Relaxed crystal structures

Ba4CoTaO8 (Cmmm), relaxed in r2SCAN+U:
{"group": "Cmmm", "cell": {"a": 5.816, "b": 13.142, "c": 5.803}, "sites": [["Ba", "4i", 0, 0.3557, 0], ["Ba", "4j", 0, 0.1423, 0.5], ["Co", "2a", 0, 0, 0], ["Ta", "2c", 0.5, 0, 0.5], ["O", "4i", 0, 0.1466, 0], ["O", "4j", 0, 0.3463, 0.5], ["O", "8o", 0.2592, 0, 0.2581]]}

Ba2CoTaO6 (I4/mmm), relaxed in r2SCAN+U:
{"group": "I4/mmm", "cell": {"a": 5.816, "c": 7.873}, "sites": [["Ba", "4d", 0, 0.5, 0.25], ["Co", "2a", 0, 0, 0], ["Ta", "2b", 0, 0, 0.5], ["O", "4e", 0, 0, 0.2427], ["O", "8h", 0.259, 0.259, 0]]}

Ba2CoTaO6 (R-3m), relaxed in r2SCAN+U:
{"group": "R-3m", "cell": {"a": 5.734, "c": 28.096}, "sites": [["Ba", "6c", 0, 0, 0.132], ["Ba", "6c", 0, 0, 0.2852], ["Co", "3a", 0, 0, 0], ["Co", "3b", 0, 0, 0.5], ["Ta", "6c", 0, 0, 0.4078], ["O", "18h", 0.1505, 0.8495, 0.4566], ["O", "18h", 0.8308, 0.1692, 0.3722]]}

CoTaO4 (Cmm2), relaxed in r2SCAN+U:
{"group": "Cmm2", "cell": {"a": 6.432, "b": 6.473, "c": 8.872}, "sites": [["Co", "2a", 0, 0, 0], ["Co", "2b", 0, 0.5, 0.164], ["Co", "2b", 0, 0.5, 0.4904], ["Ta", "2a", 0, 0, 0.3105], ["Ta", "2a", 0, 0, 0.6567], ["Ta", "2b", 0, 0.5, 0.8459], ["O", "4d", 0.2941, 0, -0.0016], ["O", "4d", 0.3094, 0, 0.3281], ["O", "4d", 0.3087, 0, 0.6612], ["O", "4e", 0, 0.2054, 0.1602], ["O", "4e", 0, 0.202, 0.4965], ["O", "4e", 0, 0.1913, 0.8354]]}

Ba2CoTaO6 (R3m), relaxed in r2SCAN+U:
{"group": "R3m", "cell": {"a": 5.74, "c": 28.324}, "sites": [["Ba", "3a", 0, 0, 0], ["Ba", "3a", 0, 0, 0.1427], ["Ba", "3a", 0, 0, 0.4111], ["Ba", "3a", 0, 0, 0.5665], ["Co", "3a", 0, 0, 0.6898], ["Co", "3a", 0, 0, 0.7765], ["Ta", "3a", 0, 0, 0.2834], ["Ta", "3a", 0, 0, 0.8664], ["O", "9b", 0.1451, 0.8549, 0.7336], ["O", "9b", 0.1662, 0.8338, 0.3175], ["O", "9b", 0.1685, 0.8315, 0.9043], ["O", "9b", 0.1806, 0.8194, 0.4879]]}

BaCo2TaO6 (P1), relaxed in r2SCAN+U:
{"group": "P1", "cell": {"a": 5.167, "b": 5.262, "c": 6.439, "alpha": 97.16, "beta": 95.33, "gamma": 119.35}, "sites": [["Ba", "1a", 0, 0, 0], ["Co", "1a", 0.1976, 0.8346, 0.5036], ["Co", "1a", 0.8539, 0.1716, 0.5061], ["Ta", "1a", 0.5171, 0.4856, 0.4979], ["O", "1a", 0.1616, 0.4583, 0.3291], ["O", "1a", 0.2571, 0.2255, 0.6764], ["O", "1a", 0.4618, 0.1279, 0.3191], ["O", "1a", 0.5452, 0.8602, 0.6662], ["O", "1a", 0.8243, 0.778, 0.3441], ["O", "1a", 0.8926, 0.5598, 0.6753]]}

Ba2CoTaO6 (C2/m), relaxed in r2SCAN+U:
{"group": "C2/m", "cell": {"a": 9.957, "b": 5.847, "c": 10.08, "beta": 110.22}, "sites": [["Ba", "4i", 0.1314, 0, 0.3994], ["Ba", "4i", 0.2873, 0, 0.8536], ["Co", "2a", 0, 0, 0], ["Co", "2d", 0.5, 0, 0.5], ["Ta", "4i", 0.4059, 0, 0.2275], ["O", "4i", 0.6052, 0, 0.3704], ["O", "8j", 0.3791, 0.2237, 0.3725], ["O", "4i", 0.1958, 0, 0.1244], ["O", "8j", 0.9468, 0.2556, 0.1184]]}

Co3TaO6 (P1), relaxed in r2SCAN+U:
{"group": "P1", "cell": {"a": 5.114, "b": 5.148, "c": 5.469, "alpha": 62.19, "beta": 62.7, "gamma": 60.36}, "sites": [["Co", "1a", 0, 0, 0], ["Co", "1a", 0.2051, 0.2125, 0.3598], ["Co", "1a", 0.4993, 0.5056, 0.4983], ["Ta", "1a", 0.7041, 0.7188, 0.8656], ["O", "1a", 0.0858, 0.8148, 0.6695], ["O", "1a", 0.327, 0.5917, 0.1601], ["O", "1a", 0.4341, 0.0898, 0.656], ["O", "1a", 0.5954, 0.9205, 0.163], ["O", "1a", 0.8171, 0.4335, 0.669], ["O", "1a", 0.9386, 0.315, 0.1623]]}
